Relaxed surfaces of InNi2Nd2 (Cmmm)

Miller indices refer to the conventional cell with roughly a = 4.0 Å, b = 14.4 Å, c = 3.8 Å. A slab's termination, or an adsorbate's site, needn't be the most stable one. Unless it was free, the lattice is the bulk crystal's, which may come from another functional.

A (010) slab (1 In, 2 Nd and 2 Ni atoms), relaxed in RPBE with the first 3 atoms held:
5
Lattice="3.8795 0 0 0 4.0542 0 0 0 20.8713" pbc="T T F"
Nd 1.94 0 6.604
Ni 0 2.027 7.518
Ni 0 0 8.887
Nd 1.94 2.027 9.897
In 0 0 11.83

A (010) slab with N added as an adsorbate (2 In, 1 N, 4 Nd and 4 Ni atoms), relaxed in RPBE with the first 4 atoms held:
11
Lattice="3.8795 4.0542 0 -3.8795 4.0542 0 0 0 20.8713" pbc="T T F"
In 0 0 6.568
In 0 4.054 6.568
Nd -1.94 2.027 8.534
Nd 1.94 2.027 8.534
Ni 0 0.032 9.5
Ni 0 3.992 9.481
Ni 0 6.129 10.713
Ni 0 1.947 10.87
Nd -1.828 4.016 11.96
Nd 1.828 4.016 11.96
N 0 5.415 12.4

A (010) slab with N added as an adsorbate (2 In, 1 N, 4 Nd and 4 Ni atoms), relaxed in RPBE with the first 4 atoms held:
11
Lattice="3.8795 4.0542 0 -3.8795 4.0542 0 0 0 20.8713" pbc="T T F"
In 0 0 6.568
In 0 4.054 6.568
Nd -1.94 2.027 8.534
Nd 1.94 2.027 8.534
Ni 0.001 4.054 9.442
Ni 3.879 4.054 9.442
Ni -0.057 2.028 10.81
Ni 0.057 6.082 10.81
N 1.94 6.079 11.172
Nd 1.94 3.908 11.842
Nd -1.94 4.199 11.839
